Relaxed structures: Fd-3m LaRh2(100) on Pm-3m Sr3BiN(100)

2 cells of LaRh2(100) on 2 of Sr3BiN(100), with [011] along [001]; the film is strained by −3.4% and −3.4% in the plane and +4.5% along its normal. The learned potential PET-MAD placed the film on the substrate, for up to three pairs of terminations. DFT then relaxed up to 6 Å on each side of the interface, with the rest of the substrate held and the rest of the film rigid, and the same atoms of each slab alone.

The interface (10 Bi, 14 La, 10 N, 28 Rh and 30 Sr atoms), relaxed in r2SCAN+rVV10:
92
Lattice="0 5.2091 0 -10.4183 0 0 0 0 53.76" pbc="T T F"
Sr -3.163 0.001 6.718
N -2.515 2.593 6.807
Sr -0.294 2.605 6.837
Sr -2.956 2.603 9.243
Bi -10.411 5.207 9.163
Sr -7.599 2.603 9.328
Bi -5.247 5.207 9.489
Sr -0.031 2.604 11.749
Sr -2.582 0 11.847
N -7.813 2.603 11.783
Sr -7.842 0 11.856
N -2.599 2.602 11.918
Sr -5.191 2.604 11.978
Bi -5.209 0 14.466
Bi 0 0 14.466
Sr -7.814 2.605 14.466
Sr -2.605 2.605 14.466
Sr -7.814 0 17.071
Sr -2.605 0 17.071
N -7.814 2.605 17.071
Sr -5.209 2.605 17.071
N -2.605 2.605 17.071
Sr 0 2.605 17.071
Bi -5.209 0 19.675
Bi 0 0 19.675
Sr -7.814 2.605 19.675
Sr -2.605 2.605 19.675
Sr -7.814 0 22.28
Sr -2.605 0 22.28
N -7.814 2.605 22.28
Sr -5.209 2.605 22.28
N -2.605 2.605 22.28
Sr 0 2.605 22.28
Bi -5.209 0 24.884
Bi 0 0 24.884
Sr -7.814 2.605 24.884
Sr -2.605 2.605 24.884
Sr -7.813 0.005 27.506
Sr -10.412 2.608 27.495
N -7.814 2.611 27.55
Sr -5.215 2.608 27.495
Sr -2.604 5.2 27.482
N -2.605 2.596 27.552
Bi -5.201 0.016 29.722
Bi -0.008 0.016 29.721
Sr -2.605 2.546 30.186
Sr -7.814 2.627 30.251
Sr -10.244 4.897 32.844
Sr -5.389 4.897 32.843
N -7.816 3.423 33.207
Rh -9.145 2.389 34.196
Rh -6.486 2.389 34.197
Rh -3.87 2.293 34.252
Rh -1.342 2.296 34.254
La -2.608 4.857 35.114
La -7.816 5.032 35.24
Rh -5.18 0.961 36.163
Rh -0.034 0.962 36.163
Rh -10.405 3.571 36.165
Rh -5.224 3.57 36.165
La -2.605 2.249 37.171
La -7.814 2.338 37.198
Rh -3.899 4.835 38.15
Rh -1.312 4.832 38.151
Rh -9.122 4.888 38.167
Rh -6.508 4.884 38.167
La -5.207 2.255 39.16
La -0.004 2.255 39.16
Rh -7.81 0.959 40.161
Rh -2.601 0.959 40.161
Rh -7.819 3.566 40.155
Rh -2.609 3.566 40.155
La -5.209 4.864 41.154
La 0 4.864 41.154
Rh -9.12 2.258 42.166
Rh -6.511 2.263 42.162
Rh -3.911 2.258 42.166
Rh -1.302 2.263 42.162
La -7.813 4.867 43.108
La -2.604 4.867 43.108
Rh -5.212 0.948 44.178
Rh -0.003 0.948 44.178
Rh -5.209 3.564 44.187
Rh 0 3.564 44.187
La -7.819 2.26 45.048
La -2.61 2.26 45.048
Rh -9.073 4.872 46.108
Rh -6.561 4.859 46.11
Rh -3.864 4.872 46.108
Rh -1.352 4.859 46.11
La -5.213 2.264 47.044
La -0.004 2.264 47.044

The slab of Pm-3m Sr3BiN(100) alone (10 Bi, 10 N and 30 Sr atoms), relaxed in r2SCAN+rVV10:
50
Lattice="0 5.2091 0 -10.4183 0 0 0 0 40.32" pbc="T T F"
Sr -3.163 0.001 7.21
N -2.515 2.593 7.299
Sr -0.294 2.605 7.329
Sr -2.956 2.603 9.736
Bi -10.411 5.207 9.655
Sr -7.599 2.603 9.82
Bi -5.247 5.207 9.981
Sr -0.031 2.604 12.241
Sr -7.842 0 12.348
Sr -2.582 0 12.339
N -7.813 2.603 12.275
N -2.599 2.602 12.41
Sr -5.191 2.604 12.471
Bi -5.209 0 14.959
Bi 0 0 14.959
Sr -7.814 2.605 14.959
Sr -2.605 2.605 14.959
Sr -7.814 0 17.563
Sr -2.605 0 17.563
N -7.814 2.605 17.563
Sr -5.209 2.605 17.563
N -2.605 2.605 17.563
Sr 0 2.605 17.563
Bi -5.209 0 20.168
Bi 0 0 20.168
Sr -7.814 2.605 20.168
Sr -2.605 2.605 20.168
Sr -7.814 0 22.772
Sr -2.605 0 22.772
N -7.814 2.605 22.772
Sr -5.209 2.605 22.772
N -2.605 2.605 22.772
Sr 0 2.605 22.772
Bi -5.209 0 25.377
Bi 0 0 25.377
Sr -7.814 2.605 25.377
Sr -2.605 2.605 25.377
Sr -10.405 2.605 27.868
Sr -7.807 0.002 27.99
Sr -2.618 0 27.974
N -7.809 2.604 27.952
Sr -5.245 2.606 28.097
N -2.602 2.606 28.056
Bi -0.044 0.001 30.368
Sr -2.391 2.605 30.496
Sr -8.159 2.605 30.584
Bi -5.192 0.001 30.672
Sr -5.45 2.605 32.944
N -7.686 2.609 33.019
Sr -8.319 5.203 33.1

The strained slab of Fd-3m LaRh2(100) alone (14 La and 28 Rh atoms), relaxed in r2SCAN+rVV10:
42
Lattice="0 5.2091 0 -10.4183 0 0 0 0 25.92" pbc="T T F"
Rh -9.131 2.261 6.632
Rh -6.498 2.264 6.634
Rh -3.922 2.261 6.632
Rh -1.289 2.264 6.634
La -7.821 4.868 6.886
La -2.612 4.868 6.886
Rh -5.212 0.924 8.458
Rh -0.003 0.924 8.458
Rh -5.21 3.601 8.459
Rh -0.001 3.601 8.459
La -7.815 2.263 9.336
La -2.605 2.263 9.336
Rh -9.087 4.868 10.376
Rh -6.543 4.867 10.376
Rh -3.878 4.868 10.376
Rh -1.334 4.867 10.376
La -5.21 2.26 11.359
La -0.001 2.26 11.359
Rh -7.81 0.958 12.408
Rh -2.601 0.958 12.408
Rh -7.818 3.565 12.403
Rh -2.609 3.565 12.403
La -5.209 4.863 13.401
La 0 4.863 13.401
Rh -9.12 2.258 14.413
Rh -6.511 2.263 14.41
Rh -3.911 2.258 14.413
Rh -1.302 2.263 14.41
La -7.813 4.867 15.355
La -2.604 4.867 15.355
Rh -5.211 0.947 16.425
Rh -0.002 0.947 16.425
Rh -5.209 3.563 16.434
Rh 0 3.563 16.434
La -7.818 2.26 17.296
La -2.609 2.26 17.296
Rh -9.072 4.872 18.355
Rh -6.561 4.859 18.357
Rh -3.863 4.872 18.355
Rh -1.352 4.859 18.357
La -5.213 2.263 19.291
La -0.004 2.263 19.291

The interface (10 Bi, 14 La, 10 N, 28 Rh and 30 Sr atoms), relaxed in r2SCAN+rVV10:
92
Lattice="0 5.2091 0 -10.4183 0 0 0 0 53.76" pbc="T T F"
Sr -3.163 0.001 6.931
N -2.515 2.593 7.02
Sr -0.294 2.605 7.05
Bi -10.411 5.207 9.376
Sr -7.599 2.603 9.541
Sr -2.956 2.603 9.457
Bi -5.247 5.207 9.702
N -7.813 2.603 11.996
Sr -0.031 2.604 11.962
Sr -7.842 0 12.069
Sr -2.582 0 12.06
N -2.599 2.602 12.131
Sr -5.191 2.604 12.192
Bi -5.209 0 14.679
Bi 0 0 14.679
Sr -7.814 2.605 14.679
Sr -2.605 2.605 14.679
Sr -7.814 0 17.284
Sr -2.605 0 17.284
N -7.814 2.605 17.284
Sr -5.209 2.605 17.284
N -2.605 2.605 17.284
Sr 0 2.605 17.284
Bi -5.209 0 19.889
Bi 0 0 19.889
Sr -7.814 2.605 19.889
Sr -2.605 2.605 19.889
Sr -7.814 0 22.493
Sr -2.605 0 22.493
N -7.814 2.605 22.493
Sr -5.209 2.605 22.493
N -2.605 2.605 22.493
Sr 0 2.605 22.493
Bi -5.209 0 25.098
Bi 0 0 25.098
Sr -7.814 2.605 25.098
Sr -2.605 2.605 25.098
Sr -7.805 0.003 27.692
Sr -2.607 0.002 27.673
Sr -10.405 2.607 27.669
N -7.814 2.607 27.697
Sr -5.221 2.607 27.72
N -2.599 2.607 27.732
Sr -2.563 2.609 30.189
Bi -5.126 0.004 30.298
Bi -0.04 0.004 30.278
Sr -7.881 2.61 30.269
Sr -7.749 0.009 32.611
N -7.948 2.614 32.812
La -2.503 0.009 33.021
Sr -5.431 2.615 33.47
La -9.972 2.615 33.705
Rh -3.927 0.012 34.981
Rh -1.099 0.013 35.025
Rh -8.963 0.013 35.314
Rh -6.471 0.014 35.36
La -2.515 2.617 35.953
La -7.603 2.619 36.104
Rh -10.326 1.32 37.106
Rh -5.008 1.315 37.117
Rh -10.329 3.916 37.104
Rh -5.009 3.922 37.116
La -2.47 0.014 38.12
La -7.684 0.015 38.213
Rh -8.981 2.62 39.043
Rh -6.361 2.618 39.057
Rh -3.749 2.62 39.097
Rh -1.175 2.617 39.087
La -10.28 0.012 40.102
La -5.071 0.012 40.102
Rh -7.68 1.316 41.095
Rh -2.471 1.316 41.095
Rh -7.672 3.918 41.101
Rh -2.463 3.918 41.101
La -10.283 2.615 42.137
La -5.074 2.615 42.137
Rh -8.959 0.009 43.105
Rh -6.391 0.012 43.105
Rh -3.75 0.009 43.105
Rh -1.182 0.012 43.105
La -7.678 2.617 44.16
La -2.469 2.617 44.16
Rh -10.282 1.278 45.048
Rh -5.073 1.278 45.048
Rh -10.281 3.946 45.041
Rh -5.072 3.946 45.041
La -7.679 0.012 46.507
La -2.47 0.012 46.507
Rh -8.973 2.616 46.877
Rh -6.366 2.611 46.874
Rh -3.764 2.616 46.877
Rh -1.157 2.611 46.874

The strained slab of Fd-3m LaRh2(100) alone (14 La and 28 Rh atoms), relaxed in r2SCAN+rVV10:
42
Lattice="0 5.2091 0 -10.4183 0 0 0 0 25.92" pbc="T T F"
La -10.277 1.925 6.512
La -5.07 3.32 6.519
Rh -6.402 0.047 7.592
Rh -3.732 0.124 7.609
Rh -1.204 5.133 7.609
Rh -8.951 5.201 7.589
La -2.462 2.627 8.649
La -7.674 2.625 8.658
Rh -5.093 1.408 9.543
Rh -10.259 3.842 9.542
Rh -10.29 1.231 9.592
Rh -5.054 4.02 9.591
La -7.674 0.021 10.633
La -2.465 0.022 10.625
Rh -8.972 2.596 11.558
Rh -3.763 2.647 11.554
Rh -1.165 2.606 11.554
Rh -6.375 2.659 11.559
La -10.277 0.02 12.579
La -5.068 0.02 12.579
Rh -7.677 1.324 13.572
Rh -2.468 1.324 13.572
Rh -7.669 3.927 13.577
Rh -2.46 3.927 13.577
La -10.28 2.624 14.614
La -5.071 2.624 14.614
Rh -8.956 0.017 15.582
Rh -6.388 0.02 15.581
Rh -3.747 0.017 15.582
Rh -1.179 0.02 15.581
La -7.675 2.625 16.636
La -2.466 2.625 16.636
Rh -10.279 1.286 17.525
Rh -5.07 1.286 17.525
Rh -10.278 3.954 17.518
Rh -5.069 3.954 17.518
La -7.676 0.02 18.983
La -2.467 0.02 18.983
Rh -8.97 2.624 19.353
Rh -6.363 2.62 19.351
Rh -3.761 2.624 19.353
Rh -1.154 2.62 19.351

The interface (10 Bi, 14 La, 10 N, 28 Rh and 30 Sr atoms), relaxed in r2SCAN+rVV10:
92
Lattice="0 5.2091 0 -10.4183 0 0 0 0 53.76" pbc="T T F"
Sr -3.163 0.001 6.556
N -2.515 2.593 6.646
Sr -0.294 2.605 6.676
Bi -10.411 5.207 9.002
Sr -2.956 2.603 9.082
Sr -7.599 2.603 9.167
Bi -5.247 5.207 9.327
N -7.813 2.603 11.622
Sr -0.031 2.604 11.587
Sr -7.842 0 11.694
Sr -2.582 0 11.686
Sr -5.191 2.604 11.817
N -2.599 2.602 11.756
Bi -5.209 0 14.305
Bi 0 0 14.305
Sr -7.814 2.605 14.305
Sr -2.605 2.605 14.305
Sr -7.814 0 16.909
Sr -2.605 0 16.909
N -7.814 2.605 16.909
Sr -5.209 2.605 16.909
N -2.605 2.605 16.909
Sr 0 2.605 16.909
Bi -5.209 0 19.514
Bi 0 0 19.514
Sr -7.814 2.605 19.514
Sr -2.605 2.605 19.514
Sr -7.814 0 22.118
Sr -2.605 0 22.118
N -7.814 2.605 22.118
Sr -5.209 2.605 22.118
N -2.605 2.605 22.118
Sr 0 2.605 22.118
Bi -5.209 0 24.723
Bi 0 0 24.723
Sr -7.814 2.605 24.723
Sr -2.605 2.605 24.723
Sr -0.015 2.602 27.221
Sr -7.797 0.006 27.292
N -7.828 2.604 27.282
Sr -2.637 0 27.375
Sr -5.211 2.586 27.422
N -2.588 2.606 27.424
Bi -0.045 0.022 29.831
Sr -8.058 2.664 29.809
Sr -2.365 2.633 29.943
Bi -5.238 5.092 29.913
N -7.6 2.722 32.194
Sr -5.181 2.24 32.274
Sr -8.175 0.122 32.406
La -1.15 4.756 33.686
Rh -2.632 2.933 33.923
Rh -8.041 2.702 33.97
La -5.333 4.284 35.01
Rh -9.446 1.35 35.532
Rh -4.123 1.522 35.64
Rh -1.564 1.348 35.774
Rh -6.778 1.512 35.76
La -8.351 4.147 36.54
La -2.608 4.053 36.813
Rh -5.41 0.165 37.703
Rh -0.171 0.151 37.734
Rh -0.179 2.718 37.688
Rh -5.414 2.787 37.674
La -2.823 1.44 38.741
La -7.994 1.478 38.663
Rh -9.301 4.041 39.688
Rh -6.693 4.037 39.693
Rh -4.092 4.041 39.688
Rh -1.484 4.037 39.693
La -5.391 1.435 40.688
La -0.182 1.435 40.688
Rh -7.992 0.133 41.686
Rh -2.783 0.133 41.686
Rh -8 2.739 41.681
Rh -2.791 2.739 41.681
La -5.44 4.04 42.69
La -0.231 4.04 42.69
Rh -9.292 1.435 43.694
Rh -6.701 1.437 43.701
Rh -4.083 1.435 43.694
Rh -1.492 1.437 43.701
La -8.105 4.043 44.691
La -2.896 4.043 44.691
Rh -5.434 0.129 45.607
Rh -0.225 0.129 45.607
Rh -5.426 2.73 45.614
Rh -0.217 2.73 45.614
La -8.14 1.443 46.937
La -2.931 1.443 46.937
Rh -7.044 4.019 47.226
Rh -1.835 4.019 47.226

The strained slab of Fd-3m LaRh2(100) alone (14 La and 28 Rh atoms), relaxed in r2SCAN+rVV10:
42
Lattice="0 5.2091 0 -10.4183 0 0 0 0 26.88" pbc="T T F"
Rh -8.475 2.977 6.874
Rh -3.266 2.974 6.872
La -5.315 4.198 7.076
La -0.107 4.203 7.077
Rh -6.827 1.461 8.478
Rh -1.618 1.462 8.477
Rh -9.435 1.33 8.599
Rh -4.226 1.329 8.6
La -8.058 4.077 9.465
La -2.849 4.077 9.465
Rh -5.551 0.043 10.461
Rh -0.342 0.043 10.461
Rh -5.53 2.671 10.465
Rh -0.322 2.671 10.465
La -8.144 1.395 11.459
La -2.935 1.395 11.459
Rh -9.446 3.966 12.466
Rh -6.838 3.962 12.47
Rh -4.237 3.966 12.466
Rh -1.629 3.962 12.47
La -5.536 1.36 13.465
La -0.327 1.36 13.465
Rh -8.137 0.057 14.464
Rh -2.928 0.057 14.464
Rh -8.145 2.664 14.458
Rh -2.936 2.664 14.458
La -5.585 3.965 15.467
La -0.376 3.965 15.467
Rh -9.437 1.359 16.471
Rh -6.846 1.362 16.478
Rh -4.228 1.359 16.471
Rh -1.637 1.362 16.478
La -8.25 3.968 17.468
La -3.041 3.968 17.468
Rh -5.579 0.053 18.385
Rh -0.37 0.053 18.385
Rh -5.571 2.655 18.391
Rh -0.362 2.655 18.391
La -8.285 1.368 19.715
La -3.076 1.368 19.715
Rh -7.189 3.944 20.003
Rh -1.98 3.944 20.003
